Relaxed structures: Pm-3m Sr3SnO(110) on F-43m InAs(110)

2 cells of Sr3SnO(110) on 3 of InAs(110), with [1-10] along [1-1-2]; the film is strained by +2.8% and +2.8% in the plane and −1.2% along its normal. The learned potential PET-MAD placed the film on the substrate, for up to three pairs of terminations. DFT then relaxed up to 6 Å on each side of the interface, with the rest of the substrate held and the rest of the film rigid, and the same atoms of each slab alone.

The strained slab of Pm-3m Sr3SnO(110) alone (8 O, 8 Sn and 24 Sr atoms), relaxed in r2SCAN+rVV10:
40
Lattice="4.3047 6.0877 0 -8.6093 6.0877 0 0 0 26.88" pbc="T T F"
Sr 0.031 2.117 6.668
Sr -4.278 5.156 6.667
O 1.162 3.712 8.121
Sr -0.815 5.502 8.124
O -3.145 6.752 8.119
Sr -5.111 8.541 8.124
Sn -2.903 2.534 8.167
Sn -7.208 5.579 8.168
Sr 2.461 5.558 9.582
Sr -1.839 8.606 9.593
Sr 0.312 2.516 10.06
Sr -3.993 5.561 10.061
Sn -0.805 5.503 11.649
Sn -5.109 8.546 11.649
O -0.854 0.865 11.669
Sr -3.036 2.344 11.665
O -5.16 3.906 11.666
Sr -7.345 5.39 11.665
Sr 0.209 2.369 13.443
Sr -4.095 5.412 13.443
Sr 2.362 5.412 13.443
Sr -1.943 8.456 13.443
Sn -2.98 2.428 15.228
O 1.292 3.899 15.215
Sr -0.9 5.372 15.212
Sn -7.284 5.472 15.228
O -3.012 6.942 15.215
Sr -5.205 8.415 15.212
Sr 2.446 5.537 16.821
Sr -1.858 8.58 16.821
Sr 0.3 2.497 17.292
Sr -4.005 5.541 17.292
Sn -0.777 5.542 18.724
Sn -5.082 8.586 18.724
Sr -2.972 2.439 18.809
Sr -7.276 5.483 18.809
O 3.295 6.74 18.787
O -1.009 9.784 18.787
Sr 2.157 5.129 20.212
Sr -2.148 8.173 20.212
